Relaxed structures from a DFT study of these cases:
- (cyclopentadienyl)trimethoxohafnium adsorbed on amorphous Al2O3 with 7.2 OH per nm²
- the reaction O-H* + HfCp(OMe)3 → O-Hf(C5H5)(OMe)2* + MeOH (HfCp(OMe)3 = (cyclopentadienyl)trimethoxohafnium) on amorphous Al2O3 with 7.2 OH per nm²
- the reaction HfCp(OMe)3 → Hf(C5H5)(OMe)2* + OMe* (HfCp(OMe)3 = (cyclopentadienyl)trimethoxohafnium) on amorphous Al2O3 with 7.2 OH per nm²
- the reaction O-H* + HfCp(OMe)3 → O-Hf(OMe)3* + CpH (HfCp(OMe)3 = (cyclopentadienyl)trimethoxohafnium) on amorphous Al2O3 with 7.2 OH per nm²

They can include metastable forms and reference structures, such as a clean host or a free molecule. Learned potentials proposed many of the starting structures, and made any amorphous part.

A slab (Al36C8H28HfO64), relaxed in r2SCAN+rVV10 with the first 52 atoms held:
137
Lattice="10.3634 0 0 -0.0736 10.699 0 0 0 32.5" pbc="T T F"
H 0.559 4.656 6
H 9.607 0.713 6.198
H 5.632 10.403 6.731
O 0.467 5.129 6.828
O 9.748 10.666 6.761
H 9.216 6.821 7.071
O 5.081 10.394 7.52
H 5.85 3.325 7.611
H 1.074 0.032 7.696
O 8.667 6.339 7.703
O 9.895 2.857 7.856
O 7.309 9.059 7.923
O 7.394 1.112 8.008
O 5.21 2.731 8.013
O 2.407 3.369 8.13
Al 9.449 4.684 8.081
Al 1.776 5.05 8.104
O 2.843 6.349 8.106
Al 8.641 10.293 8.097
O 1.708 0.529 8.281
Al 1.059 2.227 8.485
Al 5.694 1.061 8.626
O 7.882 4.029 8.639
O 9.609 8.793 8.656
Al 8.473 2.212 8.85
Al 5.698 9.097 8.78
Al 8.071 7.672 8.858
O 3.776 9.044 9.201
Al 3.864 3.176 9.336
O 0.419 4.942 9.326
O 9.387 0.712 9.424
Al 3.141 7.388 9.432
O 4.031 1.361 9.509
O 6.329 7.542 9.528
Al 2.936 10.63 9.5
O 5.972 10.427 9.972
Al 6.879 4.149 10.114
O 0.801 2.328 10.245
O 5.134 4.168 10.174
Al 10.305 8.272 10.16
O 1.593 7.613 10.329
O 9.011 7.104 10.36
O 7.605 2.534 10.503
O 2.728 4.054 10.619
Al 0.226 0.58 10.739
O 4.096 6.629 10.674
Al 0.954 4.024 10.782
O 1.936 10.629 10.955
O 7.274 5.504 11.122
Al 5.875 6.843 11.183
O 9.971 9.604 11.252
Al 4.009 4.947 11.604
Al 5.893 10.129 11.643
Al 8.887 5.934 11.737
O 10.059 4.56 11.96
Al 8.032 1.83 12.1
Al 1.99 7.269 12.072
O 9.74 1.314 12.184
O 6.379 8.455 12.199
O 4.385 10.531 12.5
O 6.866 0.588 12.581
O 2.485 5.649 12.563
O 5.235 5.972 12.605
O 0.275 7.429 12.662
Al 2.545 10.387 12.682
O 4.519 3.573 12.769
Al 10.088 9.136 12.905
O 2.752 8.519 13.057
O 7.691 3.123 13.244
O 2.3 1.432 13.287
O 0.892 10.228 13.521
O 8.613 5.911 13.583
Al 0.375 1.219 13.699
Al 3.518 2.537 13.762
Al 6.037 3.316 13.778
Al 9.646 4.346 13.863
Al 7.075 8.486 13.88
Al 5.346 0.22 14.039
O 8.825 8.579 13.972
O 0.188 2.883 14.341
Al 2.262 5.389 14.291
Al 5.166 6.135 14.299
Al 9.97 7.019 14.428
O 5.063 1.901 14.483
O 0.566 5.504 14.536
O 9.371 0.814 14.847
H 1.622 3.328 14.804
O 2.581 3.697 14.759
O 6.497 7.146 14.832
O 6.607 9.975 14.783
O 6.017 4.684 14.875
O 3.524 6.537 14.869
Al 2.86 8.322 14.918
O 3.864 9.989 14.905
O 1.023 8.025 15.16
Al 7.553 5.61 15.361
O 8.738 4.196 15.552
Al 8.011 10.676 15.653
Al 9.313 2.45 15.777
H 3.818 10.096 15.871
O 9.018 6.796 16.046
H 0.958 8.115 16.121
O 7.653 1.619 16.305
H 8.694 7.679 16.357
O 2.967 8.514 16.707
O 8.425 9.456 16.825
H 7.181 1.921 17.083
O 0.04 2.095 17.076
H 5.137 5.118 17.07
H 2.49 4.249 17.155
O 7.128 5.667 17.152
H 3.591 7.971 17.188
H 2.268 6.013 17.27
H 0.381 2.875 17.525
H 9.07 9.749 17.474
O 0.581 4.865 17.573
C 1.958 5.045 17.686
C 5.915 5.351 17.8
Hf 9.104 5.387 17.978
H 5.587 6.203 18.409
H -0.026 8.296 18.429
H 6.045 4.484 18.455
O 8.42 3.678 18.593
H 2.284 5.014 18.736
H 7.659 8.084 18.699
C 9.801 7.578 19.034
H 9.126 1.85 19.171
C 8.395 7.473 19.197
C 8.424 2.621 19.504
H 7.422 2.179 19.582
C 0.044 6.574 19.817
H 1.103 6.39 19.894
C 8.143 6.391 20.065
C 9.388 5.828 20.441
H 7.172 6.03 20.367
H 8.713 2.954 20.509
H 9.532 4.977 21.088

A slab (Al36C8H28HfO64), relaxed in r2SCAN+rVV10 with the first 52 atoms held:
137
Lattice="10.3634 0 0 -0.0736 10.699 0 0 0 32.5" pbc="T T F"
H 0.559 4.656 6
H 9.607 0.713 6.198
H 5.632 10.403 6.731
O 0.467 5.129 6.828
O 9.748 10.666 6.761
H 9.216 6.821 7.071
O 5.081 10.394 7.52
H 5.85 3.325 7.611
H 1.074 0.032 7.696
O 8.667 6.339 7.703
O 9.895 2.857 7.856
O 7.309 9.059 7.923
O 7.394 1.112 8.008
O 5.21 2.731 8.013
O 2.407 3.369 8.13
Al 9.449 4.684 8.081
Al 1.776 5.05 8.104
O 2.843 6.349 8.106
Al 8.641 10.293 8.097
O 1.708 0.529 8.281
Al 1.059 2.227 8.485
Al 5.694 1.061 8.626
O 7.882 4.029 8.639
O 9.609 8.793 8.656
Al 8.473 2.212 8.85
Al 5.698 9.097 8.78
Al 8.071 7.672 8.858
O 3.776 9.044 9.201
Al 3.864 3.176 9.336
O 0.419 4.942 9.326
O 9.387 0.712 9.424
Al 3.141 7.388 9.432
O 4.031 1.361 9.509
O 6.329 7.542 9.528
Al 2.936 10.63 9.5
O 5.972 10.427 9.972
Al 6.879 4.149 10.114
O 0.801 2.328 10.245
O 5.134 4.168 10.174
Al 10.305 8.272 10.16
O 1.593 7.613 10.329
O 9.011 7.104 10.36
O 7.605 2.534 10.503
O 2.728 4.054 10.619
Al 0.226 0.58 10.739
O 4.096 6.629 10.674
Al 0.954 4.024 10.782
O 1.936 10.629 10.955
O 7.274 5.504 11.122
Al 5.875 6.843 11.183
O 9.971 9.604 11.252
Al 4.009 4.947 11.604
Al 5.873 10.12 11.64
Al 8.893 5.926 11.689
O 10.048 4.536 11.944
Al 8.006 1.819 12.093
Al 1.997 7.272 12.082
O 9.732 1.323 12.198
O 6.376 8.457 12.207
O 4.386 10.537 12.505
O 6.859 0.571 12.574
O 2.48 5.655 12.573
O 5.234 5.971 12.62
O 0.269 7.408 12.639
Al 2.554 10.401 12.703
O 4.503 3.56 12.763
Al 10.088 9.112 12.891
O 2.705 8.548 13.078
O 7.632 3.15 13.165
O 2.295 1.41 13.345
O 8.6 5.903 13.495
O 0.842 10.215 13.588
Al 0.335 1.195 13.72
Al 3.491 2.573 13.834
Al 6.003 3.334 13.769
Al 9.638 4.325 13.791
Al 7.082 8.523 13.894
Al 5.415 0.238 14.036
O 8.834 8.544 13.953
O 0.298 2.905 14.328
Al 2.26 5.359 14.315
Al 5.121 6.157 14.323
Al 9.958 7.013 14.401
O 5.082 1.91 14.495
O 0.528 5.469 14.524
H 1.243 3.246 14.621
O 2.622 3.737 14.797
O 6.502 7.141 14.806
O 6.711 10.021 14.798
O 9.277 0.975 14.875
O 6.024 4.714 14.905
O 3.491 6.579 14.888
O 3.971 9.943 14.893
Al 2.824 8.344 14.961
Al 7.616 5.602 15.062
O 0.998 7.938 15.197
O 8.63 4.113 15.349
Al 9.173 2.502 15.878
O 8.855 6.693 15.918
H 3.905 10.075 15.856
Al 8.096 10.595 15.877
H 0.052 9.772 16.078
H 0.845 7.829 16.177
O 7.727 1.557 16.585
H 9.375 6.23 16.585
O 9.58 9.735 16.554
O 2.999 8.706 16.704
H 5.524 8.815 17.009
O 10.235 2.564 17.246
H 0.663 3.1 17.202
H 2.33 8.413 17.326
O 7.421 9.594 17.335
H 7.318 1.707 17.437
H 6.42 6.489 17.545
H 1.685 5.992 17.737
C 6.054 9.479 17.693
H 5.568 10.462 17.665
O 0.397 7.603 17.756
H 7.556 5.203 18.049
Hf 9.09 8.668 18.301
C 7.071 6.141 18.36
C 0.97 6.486 18.407
H 0.205 5.756 18.703
O 8.021 7.1 18.695
H 5.961 9.082 18.708
H 10.159 0.936 18.85
H 6.433 5.909 19.22
H 1.513 6.79 19.31
C 9.917 0.088 19.479
H 1.406 9.686 19.613
H 7.734 0.35 19.851
C 0.361 9.758 19.876
C 8.56 10.469 19.992
C 9.99 8.805 20.627
C 8.651 9.255 20.708
H 0.013 7.894 21.059
H 7.838 8.736 21.192

A slab (Al36C8H28HfO64), relaxed in r2SCAN+rVV10 with the first 52 atoms held:
137
Lattice="10.3634 0 0 -0.0736 10.699 0 0 0 32.5" pbc="T T F"
H 0.559 4.656 6
H 9.607 0.713 6.198
H 5.632 10.403 6.731
O 0.467 5.129 6.828
O 9.748 10.666 6.761
H 9.216 6.821 7.071
O 5.081 10.394 7.52
H 5.85 3.325 7.611
H 1.074 0.032 7.696
O 8.667 6.339 7.703
O 9.895 2.857 7.856
O 7.309 9.059 7.923
O 7.394 1.112 8.008
O 5.21 2.731 8.013
O 2.407 3.369 8.13
Al 9.449 4.684 8.081
Al 1.776 5.05 8.104
O 2.843 6.349 8.106
Al 8.641 10.293 8.097
O 1.708 0.529 8.281
Al 1.059 2.227 8.485
Al 5.694 1.061 8.626
O 7.882 4.029 8.639
O 9.609 8.793 8.656
Al 8.473 2.212 8.85
Al 5.698 9.097 8.78
Al 8.071 7.672 8.858
O 3.776 9.044 9.201
Al 3.864 3.176 9.336
O 0.419 4.942 9.326
O 9.387 0.712 9.424
Al 3.141 7.388 9.432
O 4.031 1.361 9.509
O 6.329 7.542 9.528
Al 2.936 10.63 9.5
O 5.972 10.427 9.972
Al 6.879 4.149 10.114
O 0.801 2.328 10.245
O 5.134 4.168 10.174
Al 10.305 8.272 10.16
O 1.593 7.613 10.329
O 9.011 7.104 10.36
O 7.605 2.534 10.503
O 2.728 4.054 10.619
Al 0.226 0.58 10.739
O 4.096 6.629 10.674
Al 0.954 4.024 10.782
O 1.936 10.629 10.955
O 7.274 5.504 11.122
Al 5.875 6.843 11.183
O 9.971 9.604 11.252
Al 4.009 4.947 11.604
Al 8.885 5.93 11.692
Al 5.926 10.137 11.663
O 10.055 4.549 11.955
Al 8.056 1.797 12.069
Al 1.98 7.269 12.08
O 9.795 1.348 12.217
O 6.345 8.424 12.184
O 7.108 0.425 12.505
O 2.46 5.647 12.56
O 5.231 5.95 12.61
O 4.423 10.536 12.56
O 0.271 7.454 12.692
Al 2.55 10.386 12.71
O 4.513 3.55 12.771
Al 10.057 9.15 12.895
O 2.747 8.521 13.058
O 7.615 3.07 13.187
O 2.291 1.423 13.328
O 8.614 5.942 13.495
O 0.871 10.204 13.558
Al 0.4 1.196 13.731
Al 3.471 2.591 13.819
Al 6.003 3.29 13.793
Al 9.675 4.373 13.805
Al 7.034 8.518 13.85
O 8.786 8.648 13.968
Al 5.14 0.149 14.212
Al 2.253 5.351 14.299
Al 5.124 6.118 14.307
O 0.285 2.913 14.363
O 5.023 1.88 14.522
O 0.538 5.512 14.542
Al 9.972 7.061 14.461
H 1.219 3.249 14.682
O 2.617 3.742 14.797
O 6.471 7.142 14.784
O 6.515 9.974 14.795
O 6.04 4.699 14.908
O 3.49 6.549 14.861
Al 2.82 8.324 14.916
O 9.396 0.917 14.955
O 3.617 10.031 14.96
Al 7.631 5.647 15.062
O 8.632 4.158 15.314
O 1.023 7.991 15.274
Al 7.994 10.641 15.619
Al 9.097 2.522 15.831
O 8.838 6.764 15.918
H 3.319 10.409 15.898
H 0.945 7.769 16.249
O 7.531 1.571 16.28
H 8.555 7.62 16.311
H 3.263 2.033 16.699
O 3.212 8.281 16.749
O 8.431 9.44 16.789
H 6.867 1.797 16.93
H 3.219 7.345 16.977
O 2.843 0.065 17.169
O 9.968 2.653 17.318
H 9.235 9.613 17.305
C 2.685 1.453 17.424
H 1.634 1.747 17.364
H 10.33 3.52 17.504
O 1.069 7.523 17.892
H 9.974 6.092 18.118
H 3.06 1.706 18.425
Hf 2.078 9.243 18.357
C 0.004 6.97 18.635
O 0.349 10.121 18.608
H 9.547 7.689 18.757
H 9.816 1.171 19.069
H 4.903 8.071 19.181
H 4.701 0.009 19.517
C 9.951 0.162 19.465
H 8.897 10.376 19.539
H 0.343 6.668 19.635
C 4.094 8.557 19.704
C 3.951 9.952 19.886
H 2.78 6.862 20.308
C 2.977 7.923 20.299
H 0.013 0.222 20.474
C 2.743 10.183 20.58
H 2.412 0.448 20.848
C 2.139 8.926 20.837
H 1.192 8.768 21.33

A slab (Al36C8H28HfO64), relaxed in r2SCAN+rVV10 with the first 52 atoms held:
137
Lattice="10.3634 0 0 -0.0736 10.699 0 0 0 32.5" pbc="T T F"
H 0.559 4.656 6
H 9.607 0.713 6.198
H 5.632 10.403 6.731
O 0.467 5.129 6.828
O 9.748 10.666 6.761
H 9.216 6.821 7.071
O 5.081 10.394 7.52
H 5.85 3.325 7.611
H 1.074 0.032 7.696
O 8.667 6.339 7.703
O 9.895 2.857 7.856
O 7.309 9.059 7.923
O 7.394 1.112 8.008
O 5.21 2.731 8.013
O 2.407 3.369 8.13
Al 9.449 4.684 8.081
Al 1.776 5.05 8.104
O 2.843 6.349 8.106
Al 8.641 10.293 8.097
O 1.708 0.529 8.281
Al 1.059 2.227 8.485
Al 5.694 1.061 8.626
O 7.882 4.029 8.639
O 9.609 8.793 8.656
Al 8.473 2.212 8.85
Al 5.698 9.097 8.78
Al 8.071 7.672 8.858
O 3.776 9.044 9.201
Al 3.864 3.176 9.336
O 0.419 4.942 9.326
O 9.387 0.712 9.424
Al 3.141 7.388 9.432
O 4.031 1.361 9.509
O 6.329 7.542 9.528
Al 2.936 10.63 9.5
O 5.972 10.427 9.972
Al 6.879 4.149 10.114
O 0.801 2.328 10.245
O 5.134 4.168 10.174
Al 10.305 8.272 10.16
O 1.593 7.613 10.329
O 9.011 7.104 10.36
O 7.605 2.534 10.503
O 2.728 4.054 10.619
Al 0.226 0.58 10.739
O 4.096 6.629 10.674
Al 0.954 4.024 10.782
O 1.936 10.629 10.955
O 7.274 5.504 11.122
Al 5.875 6.843 11.183
O 9.971 9.604 11.252
Al 4.009 4.947 11.604
Al 5.905 10.114 11.64
Al 8.89 5.944 11.716
O 10.032 4.536 11.942
Al 8.028 1.828 12.088
Al 1.98 7.259 12.069
O 9.746 1.318 12.217
O 6.379 8.443 12.21
O 4.398 10.533 12.478
O 6.881 0.576 12.582
O 2.472 5.644 12.555
O 5.234 5.975 12.631
O 0.253 7.405 12.63
O 4.538 3.56 12.749
Al 2.566 10.391 12.681
Al 10.103 9.11 12.896
O 2.732 8.525 13.041
O 7.689 3.139 13.21
O 2.313 1.428 13.328
O 8.585 5.939 13.521
O 0.893 10.215 13.528
Al 0.415 1.199 13.707
Al 3.508 2.592 13.812
Al 6.033 3.348 13.778
Al 9.537 4.354 13.807
Al 7.065 8.458 13.901
Al 5.377 0.236 14.01
O 8.815 8.628 13.965
O 0.248 2.92 14.319
Al 2.238 5.347 14.287
Al 5.128 6.134 14.335
Al 9.919 6.988 14.414
O 5.09 1.909 14.479
O 0.522 5.478 14.517
H 1.155 3.266 14.637
O 2.644 3.743 14.786
O 6.634 9.983 14.786
O 3.466 6.572 14.873
O 6.459 7.143 14.889
Al 2.819 8.338 14.906
O 3.898 9.974 14.857
O 9.474 0.887 14.96
O 5.98 4.679 14.96
O 0.952 8.029 15.13
O 8.629 4.129 15.422
Al 7.553 5.608 15.48
Al 8.068 10.649 15.633
H 0.653 8.629 15.822
H 3.829 10.125 15.813
Al 9.206 2.496 15.876
O 8.92 6.785 15.945
H 8.695 7.657 16.33
O 7.676 1.535 16.379
O 2.969 8.699 16.662
H 6.888 1.871 16.848
H 2.898 4.339 16.827
O 8.54 9.427 16.796
H 3.729 1.55 16.948
H 5.163 0.497 17.088
O 10.262 2.517 17.248
O 6.897 5.539 17.292
H 2.448 8.18 17.275
H 3.999 6.75 17.372
C 4.626 1.338 17.538
H 0.238 3.372 17.513
O 5.474 2.466 17.579
H 8.99 9.749 17.579
C 3.235 4.694 17.794
H 7.101 7.543 17.815
C 3.837 5.945 18.077
C 7.356 6.556 18.206
Hf 5.626 4.261 18.309
H 8.434 6.469 18.336
H 4.331 1.04 18.547
C 3.23 3.932 18.988
H 2.845 2.928 19.088
H 6.879 6.428 19.182
C 4.207 5.949 19.445
O 6.757 3.923 19.806
C 3.834 4.702 20.006
H 4.684 6.763 19.971
H 3.996 4.393 21.028
C 7.194 3.874 21.127
H 7.683 2.916 21.326
H 7.916 4.674 21.32
H 6.356 3.988 21.825

A slab (Al36C8H28HfO64), relaxed in r2SCAN+rVV10 with the first 52 atoms held:
137
Lattice="10.3634 0 0 -0.0736 10.699 0 0 0 32.5" pbc="T T F"
H 0.559 4.656 6
H 9.607 0.713 6.198
H 5.632 10.403 6.731
O 0.467 5.129 6.828
O 9.748 10.666 6.761
H 9.216 6.821 7.071
O 5.081 10.394 7.52
H 5.85 3.325 7.611
H 1.074 0.032 7.696
O 8.667 6.339 7.703
O 9.895 2.857 7.856
O 7.309 9.059 7.923
O 7.394 1.112 8.008
O 5.21 2.731 8.013
O 2.407 3.369 8.13
Al 9.449 4.684 8.081
Al 1.776 5.05 8.104
O 2.843 6.349 8.106
Al 8.641 10.293 8.097
O 1.708 0.529 8.281
Al 1.059 2.227 8.485
Al 5.694 1.061 8.626
O 7.882 4.029 8.639
O 9.609 8.793 8.656
Al 8.473 2.212 8.85
Al 5.698 9.097 8.78
Al 8.071 7.672 8.858
O 3.776 9.044 9.201
Al 3.864 3.176 9.336
O 0.419 4.942 9.326
O 9.387 0.712 9.424
Al 3.141 7.388 9.432
O 4.031 1.361 9.509
O 6.329 7.542 9.528
Al 2.936 10.63 9.5
O 5.972 10.427 9.972
Al 6.879 4.149 10.114
O 0.801 2.328 10.245
O 5.134 4.168 10.174
Al 10.305 8.272 10.16
O 1.593 7.613 10.329
O 9.011 7.104 10.36
O 7.605 2.534 10.503
O 2.728 4.054 10.619
Al 0.226 0.58 10.739
O 4.096 6.629 10.674
Al 0.954 4.024 10.782
O 1.936 10.629 10.955
O 7.274 5.504 11.122
Al 5.875 6.843 11.183
O 9.971 9.604 11.252
Al 4.009 4.947 11.604
Al 5.865 10.118 11.64
Al 8.895 5.92 11.695
O 10.066 4.544 11.954
Al 7.996 1.816 12.098
Al 1.997 7.284 12.08
O 9.72 1.32 12.183
O 6.37 8.457 12.207
O 4.379 10.545 12.507
O 6.849 0.563 12.581
O 2.482 5.661 12.571
O 5.233 5.973 12.619
O 0.282 7.424 12.65
Al 2.545 10.404 12.7
O 4.482 3.59 12.796
Al 10.092 9.131 12.898
O 2.716 8.547 13.084
O 7.597 3.141 13.16
O 2.289 1.426 13.31
O 8.619 5.906 13.499
O 0.853 10.236 13.579
Al 0.311 1.224 13.718
Al 3.503 2.536 13.794
Al 5.999 3.342 13.793
Al 9.686 4.32 13.822
Al 7.088 8.531 13.893
O 8.837 8.552 13.949
Al 5.421 0.234 14.037
Al 2.256 5.403 14.301
Al 5.136 6.168 14.32
O 0.243 2.887 14.371
Al 9.956 7.03 14.405
O 5.066 1.909 14.495
O 0.546 5.491 14.549
O 9.261 0.915 14.85
H 1.587 3.332 14.763
O 2.569 3.711 14.786
O 6.512 7.146 14.799
O 6.699 10.013 14.811
O 6.015 4.723 14.919
O 3.498 6.566 14.893
O 3.962 9.955 14.899
Al 2.825 8.357 14.967
Al 7.629 5.602 15.064
O 1.004 7.955 15.203
O 8.627 4.13 15.354
Al 9.229 2.496 15.799
O 8.854 6.715 15.914
H 3.915 10.08 15.863
Al 8.086 10.605 15.89
H 0.048 9.835 16.124
H 0.842 7.855 16.182
O 7.729 1.583 16.538
H 9.366 6.284 16.608
O 9.57 9.743 16.58
O 3.022 8.688 16.711
H 5.52 8.825 17.037
O 10.213 2.515 17.238
H 0.626 3.074 17.255
H 2.354 8.396 17.336
H 7.381 1.762 17.411
O 7.412 9.615 17.358
H 6.373 6.538 17.575
H 1.706 6.03 17.739
C 6.045 9.499 17.714
H 5.556 10.48 17.673
O 0.384 7.609 17.766
H 7.511 5.23 18.01
Hf 9.08 8.679 18.32
C 7.044 6.163 18.361
C 0.977 6.5 18.411
H 0.228 5.748 18.691
O 8.012 7.107 18.691
H 5.95 9.115 18.734
H 10.144 0.949 18.871
H 6.431 5.914 19.234
H 1.51 6.803 19.32
C 9.909 0.1 19.503
H 1.402 9.705 19.626
H 7.724 0.35 19.877
C 0.357 9.771 19.893
C 8.553 10.473 20.016
C 9.99 8.81 20.639
C 8.65 9.255 20.725
H 0.016 7.898 21.066
H 7.84 8.731 21.209

A slab (Al36H14O61), relaxed in r2SCAN+rVV10 with the first 52 atoms held:
111
Lattice="10.3634 0 0 -0.0736 10.699 0 0 0 32.5" pbc="T T F"
H 0.559 4.656 6
H 9.607 0.713 6.198
H 5.632 10.403 6.731
O 0.467 5.129 6.828
O 9.748 10.666 6.761
H 9.216 6.821 7.071
O 5.081 10.394 7.52
H 5.85 3.325 7.611
H 1.074 0.032 7.696
O 8.667 6.339 7.703
O 9.895 2.857 7.856
O 7.309 9.059 7.923
O 7.394 1.112 8.008
O 5.21 2.731 8.013
O 2.407 3.369 8.13
Al 9.449 4.684 8.081
Al 1.776 5.05 8.104
O 2.843 6.349 8.106
Al 8.641 10.293 8.097
O 1.708 0.529 8.281
Al 1.059 2.227 8.485
Al 5.694 1.061 8.626
O 7.882 4.029 8.639
O 9.609 8.793 8.656
Al 8.473 2.212 8.85
Al 5.698 9.097 8.78
Al 8.071 7.672 8.858
O 3.776 9.044 9.201
Al 3.864 3.176 9.336
O 0.419 4.942 9.326
O 9.387 0.712 9.424
Al 3.141 7.388 9.432
O 4.031 1.361 9.509
O 6.329 7.542 9.528
Al 2.936 10.63 9.5
O 5.972 10.427 9.972
Al 6.879 4.149 10.114
O 0.801 2.328 10.245
O 5.134 4.168 10.174
Al 10.305 8.272 10.16
O 1.593 7.613 10.329
O 9.011 7.104 10.36
O 7.605 2.534 10.503
O 2.728 4.054 10.619
Al 0.226 0.58 10.739
O 4.096 6.629 10.674
Al 0.954 4.024 10.782
O 1.936 10.629 10.955
O 7.274 5.504 11.122
Al 5.875 6.843 11.183
O 9.971 9.604 11.252
Al 4.009 4.947 11.604
Al 5.885 10.116 11.644
Al 8.893 5.934 11.695
O 10.062 4.549 11.956
Al 8.006 1.816 12.091
Al 1.986 7.27 12.084
O 9.739 1.336 12.2
O 6.378 8.45 12.206
O 4.386 10.529 12.502
O 6.885 0.544 12.584
O 2.476 5.65 12.568
O 5.23 5.97 12.62
O 0.263 7.419 12.654
Al 2.549 10.396 12.691
O 4.499 3.567 12.766
Al 10.093 9.121 12.899
O 2.72 8.535 13.075
O 7.605 3.126 13.165
O 2.298 1.428 13.317
O 8.616 5.929 13.498
O 0.867 10.231 13.541
Al 0.384 1.213 13.701
Al 3.486 2.581 13.826
Al 5.994 3.325 13.778
Al 9.695 4.375 13.807
Al 7.073 8.513 13.897
Al 5.355 0.227 14.047
O 8.825 8.595 13.977
O 0.314 2.924 14.343
Al 2.276 5.356 14.31
Al 5.122 6.149 14.324
O 5.059 1.905 14.49
O 0.559 5.529 14.545
Al 9.944 7.052 14.452
H 1.268 3.256 14.649
O 2.622 3.735 14.801
O 6.504 7.128 14.793
O 6.636 9.997 14.815
O 9.363 0.952 14.882
O 6.026 4.708 14.91
O 3.485 6.575 14.882
O 3.898 9.981 14.907
Al 2.83 8.341 14.953
Al 7.621 5.604 15.052
O 0.954 8.052 15.194
O 8.654 4.13 15.316
Al 8.043 10.695 15.695
Al 9.164 2.516 15.844
O 8.849 6.673 15.934
H 3.912 10.051 15.879
H 0.691 8.572 15.965
O 7.584 1.629 16.344
H 9.338 6.215 16.622
O 3.022 8.646 16.694
O 8.605 9.637 16.918
H 7.061 1.813 17.123
O 10.072 2.488 17.302
H 2.895 7.947 17.333
H 0.545 2.937 17.406
H 9.106 10.035 17.632

A slab (Al36H14O61), relaxed in r2SCAN+rVV10 with the first 52 atoms held:
111
Lattice="10.3634 0 0 -0.0736 10.699 0 0 0 32.5" pbc="T T F"
H 0.559 4.656 6
H 9.607 0.713 6.198
H 5.632 10.403 6.731
O 0.467 5.129 6.828
O 9.748 10.666 6.761
H 9.216 6.821 7.071
O 5.081 10.394 7.52
H 5.85 3.325 7.611
H 1.074 0.032 7.696
O 8.667 6.339 7.703
O 9.895 2.857 7.856
O 7.309 9.059 7.923
O 7.394 1.112 8.008
O 5.21 2.731 8.013
O 2.407 3.369 8.13
Al 9.449 4.684 8.081
Al 1.776 5.05 8.104
O 2.843 6.349 8.106
Al 8.641 10.293 8.097
O 1.708 0.529 8.281
Al 1.059 2.227 8.485
Al 5.694 1.061 8.626
O 7.882 4.029 8.639
O 9.609 8.793 8.656
Al 8.473 2.212 8.85
Al 5.698 9.097 8.78
Al 8.071 7.672 8.858
O 3.776 9.044 9.201
Al 3.864 3.176 9.336
O 0.419 4.942 9.326
O 9.387 0.712 9.424
Al 3.141 7.388 9.432
O 4.031 1.361 9.509
O 6.329 7.542 9.528
Al 2.936 10.63 9.5
O 5.972 10.427 9.972
Al 6.879 4.149 10.114
O 0.801 2.328 10.245
O 5.134 4.168 10.174
Al 10.305 8.272 10.16
O 1.593 7.613 10.329
O 9.011 7.104 10.36
O 7.605 2.534 10.503
O 2.728 4.054 10.619
Al 0.226 0.58 10.739
O 4.096 6.629 10.674
Al 0.954 4.024 10.782
O 1.936 10.629 10.955
O 7.274 5.504 11.122
Al 5.875 6.843 11.183
O 9.971 9.604 11.252
Al 4.009 4.947 11.604
Al 5.889 10.123 11.643
Al 8.892 5.934 11.7
O 10.054 4.546 11.953
Al 8.017 1.818 12.088
Al 1.987 7.267 12.084
O 9.745 1.33 12.209
O 6.371 8.448 12.191
O 4.389 10.533 12.503
O 6.894 0.551 12.575
O 2.476 5.649 12.569
O 5.234 5.971 12.621
O 0.264 7.42 12.662
Al 2.551 10.396 12.689
O 4.513 3.568 12.77
Al 10.093 9.123 12.897
O 2.732 8.533 13.065
O 7.633 3.125 13.179
O 2.308 1.427 13.324
O 8.61 5.926 13.51
O 0.877 10.225 13.533
Al 0.397 1.205 13.71
Al 3.492 2.588 13.832
Al 6.012 3.333 13.781
Al 9.669 4.358 13.807
Al 7.06 8.504 13.871
Al 5.338 0.231 14.049
O 8.812 8.619 13.962
O 0.302 2.915 14.34
Al 2.265 5.354 14.313
Al 5.126 6.14 14.326
O 5.071 1.911 14.498
O 0.545 5.511 14.533
Al 9.954 7.036 14.459
H 1.245 3.25 14.658
O 2.623 3.738 14.8
O 6.487 7.144 14.806
O 6.616 9.988 14.787
O 9.397 0.921 14.919
O 6.044 4.714 14.918
O 3.488 6.568 14.882
Al 2.841 8.335 14.937
O 3.879 9.99 14.909
Al 7.64 5.625 15.094
O 0.974 8.044 15.172
O 8.653 4.133 15.342
Al 8.047 10.647 15.648
Al 9.167 2.509 15.863
O 8.851 6.736 15.941
H 3.878 10.068 15.88
H 0.808 8.401 16.054
O 7.611 1.553 16.362
H 8.57 7.58 16.351
O 2.997 8.624 16.692
O 8.505 9.414 16.782
H 6.989 1.771 17.055
O 10.12 2.465 17.287
H 2.993 7.888 17.302
H 0.321 3.198 17.528
H 8.961 9.673 17.585
